Relaxed crystal structures

Rb2K2IrO4 (C2/m), relaxed in r2SCAN:
{"group": "C2/m", "cell": {"a": 9.667, "b": 6.434, "c": 6.057, "beta": 107.51}, "sites": [["Rb", "4i", 0.3837, 0, 0.1636], ["K", "4i", 0.1949, 0, 0.5914], ["Ir", "2a", 0, 0, 0], ["O", "8j", 0.1124, 0.2099, 0.1994]]}

Ag4IrO4 (I4/m), relaxed in r2SCAN:
{"group": "I4/m", "cell": {"a": 7.344, "c": 4.571}, "sites": [["Ir", "2a", 0, 0, 0], ["Ag", "8h", 0.2313, 0.4348, 0], ["O", "8h", 0.2599, 0.0405, 0]]}

Li4IrO4 (Pmmm), relaxed in HSE06:
{"group": "Pmmm", "cell": {"a": 3.405, "b": 3.642, "c": 7.703}, "sites": [["Li", "2q", 0, 0, 0.3557], ["Li", "2t", 0.5, 0.5, 0.3509], ["Ir", "1b", 0.5, 0, 0], ["O", "1f", 0.5, 0.5, 0], ["O", "1g", 0, 0.5, 0.5], ["O", "2s", 0.5, 0, 0.2457]]}

Ag4IrO4 (I422), relaxed in r2SCAN:
{"group": "I422", "cell": {"a": 9.385, "c": 2.946}, "sites": [["Ir", "2a", 0, 0, 0], ["O", "8h", 0.2033, 0, 0], ["Ag", "8j", 0.3446, 0.8446, 0.25]]}

Au4IrO4 (C2/m), relaxed in r2SCAN:
{"group": "C2/m", "cell": {"a": 10.97, "b": 4.085, "c": 7.078, "beta": 121.15}, "sites": [["Au", "4i", 0.2653, 0, 0.8017], ["Au", "4i", 0.4505, 0, 0.6394], ["Ir", "2a", 0, 0, 0], ["O", "4i", 0.018, 0, 0.2936], ["O", "4i", 0.2059, 0, 0.1312]]}

Au4IrO4 (I4/m), relaxed in r2SCAN:
{"group": "I4/m", "cell": {"a": 8.722, "c": 5.549}, "sites": [["Ir", "2a", 0, 0, 0], ["Au", "8f", 0.25, 0.25, 0.25], ["O", "8h", 0.202, 0.0892, 0]]}
